Relaxed structures: R32 Ni3Se2(10-11) on P63/mmc Co(0001)

3 cells of Ni3Se2(10-11) on 10 of Co(0001), with [1-10-1] along [1-100]; the film is strained by +2.0% and −2.0% in the plane and +0.2% along its normal. The learned potential PET-MAD placed the film on the substrate, for up to three pairs of terminations. DFT then relaxed up to 6 Å on each side of the interface, with the rest of the substrate held and the rest of the film rigid, and the same atoms of each slab alone.

The interface (60 Co, 27 Ni and 18 Se atoms), relaxed in r2SCAN+rVV10:
105
Lattice="0 4.2717 0 -12.3313 0 0 0 0 35.84" pbc="T T F"
Co -9.865 1.424 6.63
Co -7.399 1.424 6.63
Co -4.933 1.424 6.63
Co -2.466 1.424 6.63
Co 0 1.424 6.63
Co -11.098 3.56 6.63
Co -8.632 3.56 6.63
Co -6.166 3.56 6.63
Co -3.699 3.56 6.63
Co -1.233 3.56 6.63
Co -11.098 0.712 8.631
Co -8.632 0.712 8.631
Co -6.166 0.712 8.631
Co -3.699 0.712 8.631
Co -1.233 0.712 8.631
Co -9.865 2.848 8.631
Co -7.399 2.848 8.631
Co -4.933 2.848 8.631
Co -2.466 2.848 8.631
Co 0 2.848 8.631
Co -9.865 1.424 10.632
Co -7.399 1.424 10.632
Co -4.933 1.424 10.632
Co -2.466 1.424 10.632
Co 0 1.424 10.632
Co -11.098 3.56 10.632
Co -8.632 3.56 10.632
Co -6.166 3.56 10.632
Co -3.699 3.56 10.632
Co -1.233 3.56 10.632
Co -11.095 0.71 12.584
Co -8.634 0.713 12.602
Co -6.165 0.708 12.585
Co -3.7 0.715 12.596
Co -1.233 0.713 12.599
Co -7.401 2.846 12.591
Co 0 2.848 12.6
Co -9.865 2.851 12.593
Co -4.931 2.85 12.604
Co -2.466 2.852 12.581
Co -12.321 1.421 14.644
Co -7.389 1.431 14.642
Co -4.95 1.414 14.644
Co -2.465 1.448 14.644
Co -8.633 3.556 14.649
Co -3.694 3.56 14.643
Co -1.245 3.562 14.649
Co -9.881 1.435 14.653
Co -11.1 3.573 14.656
Co -6.18 3.566 14.651
Co -8.61 0.722 16.526
Co -3.694 0.732 16.55
Co -1.226 0.726 16.545
Co -4.942 2.866 16.543
Co -11.124 0.697 16.641
Co -6.18 0.688 16.635
Co -9.87 2.882 16.61
Co -7.399 2.853 16.608
Co 0 2.863 16.553
Co -2.487 2.894 16.675
Se -9.687 1.733 18.642
Se -5.532 1.86 18.634
Se -1.422 1.874 18.632
Ni -4.463 4.023 18.647
Ni -8.606 3.883 18.656
Ni -0.368 4.014 18.68
Ni -7.6 1.815 19.654
Ni -11.715 1.864 19.719
Ni -3.47 1.898 19.673
Ni -9.64 2.903 20.77
Ni -5.529 2.928 20.762
Ni -1.424 2.956 20.78
Se -11.669 4.032 20.813
Se -7.574 4.005 20.783
Se -3.46 4.068 20.787
Se -9.701 1.792 22.821
Se -5.594 1.802 22.814
Se -1.484 1.807 22.816
Ni -8.646 3.945 22.877
Ni -4.54 3.954 22.875
Ni -0.43 3.956 22.886
Ni -11.757 1.828 23.916
Ni -7.646 1.828 23.916
Ni -3.536 1.828 23.916
Ni -9.691 2.878 24.954
Ni -5.581 2.878 24.954
Ni -1.47 2.878 24.954
Se -11.723 3.996 24.972
Se -7.613 3.996 24.972
Se -3.502 3.996 24.972
Se -9.8 1.748 26.994
Se -5.689 1.748 26.994
Se -1.579 1.748 26.994
Ni -8.658 3.935 27.033
Ni -4.547 3.935 27.033
Ni -0.437 3.935 27.033
Ni -11.877 1.789 28.128
Ni -7.766 1.789 28.128
Ni -3.656 1.789 28.128
Ni -9.879 2.975 28.949
Ni -5.769 2.975 28.949
Ni -1.658 2.975 28.949
Se -11.921 3.936 29.27
Se -7.81 3.936 29.27
Se -3.7 3.936 29.27

The strained slab of R32 Ni3Se2(10-11) alone (27 Ni and 18 Se atoms), relaxed in r2SCAN+rVV10:
45
Lattice="0 4.2717 0 -12.3313 0 0 0 0 24" pbc="T T F"
Se -9.617 1.992 6.644
Se -5.506 1.992 6.644
Se -1.396 1.992 6.644
Ni -8.697 4.133 6.945
Ni -4.587 4.133 6.945
Ni -0.477 4.133 6.945
Ni -11.68 1.942 7.801
Ni -7.57 1.942 7.801
Ni -3.459 1.942 7.801
Ni -9.622 2.922 8.878
Ni -5.511 2.922 8.878
Ni -1.401 2.922 8.878
Se -11.636 4.082 8.908
Se -7.526 4.082 8.908
Se -3.415 4.082 8.908
Se -9.683 1.816 10.921
Se -5.573 1.816 10.921
Se -1.462 1.816 10.921
Ni -8.631 3.963 10.975
Ni -4.521 3.963 10.975
Ni -0.41 3.963 10.975
Ni -11.736 1.843 12.018
Ni -7.625 1.843 12.018
Ni -3.515 1.843 12.018
Ni -9.67 2.893 13.056
Ni -5.56 2.893 13.056
Ni -1.45 2.893 13.056
Se -11.702 4.011 13.074
Se -7.592 4.011 13.074
Se -3.482 4.011 13.074
Se -9.779 1.762 15.096
Se -5.668 1.762 15.096
Se -1.558 1.762 15.096
Ni -8.637 3.949 15.135
Ni -4.527 3.949 15.135
Ni -0.416 3.949 15.135
Ni -11.856 1.803 16.23
Ni -7.745 1.803 16.23
Ni -3.635 1.803 16.23
Ni -9.858 2.99 17.051
Ni -5.748 2.99 17.051
Ni -1.637 2.99 17.051
Se -11.9 3.951 17.372
Se -7.789 3.951 17.372
Se -3.679 3.951 17.372
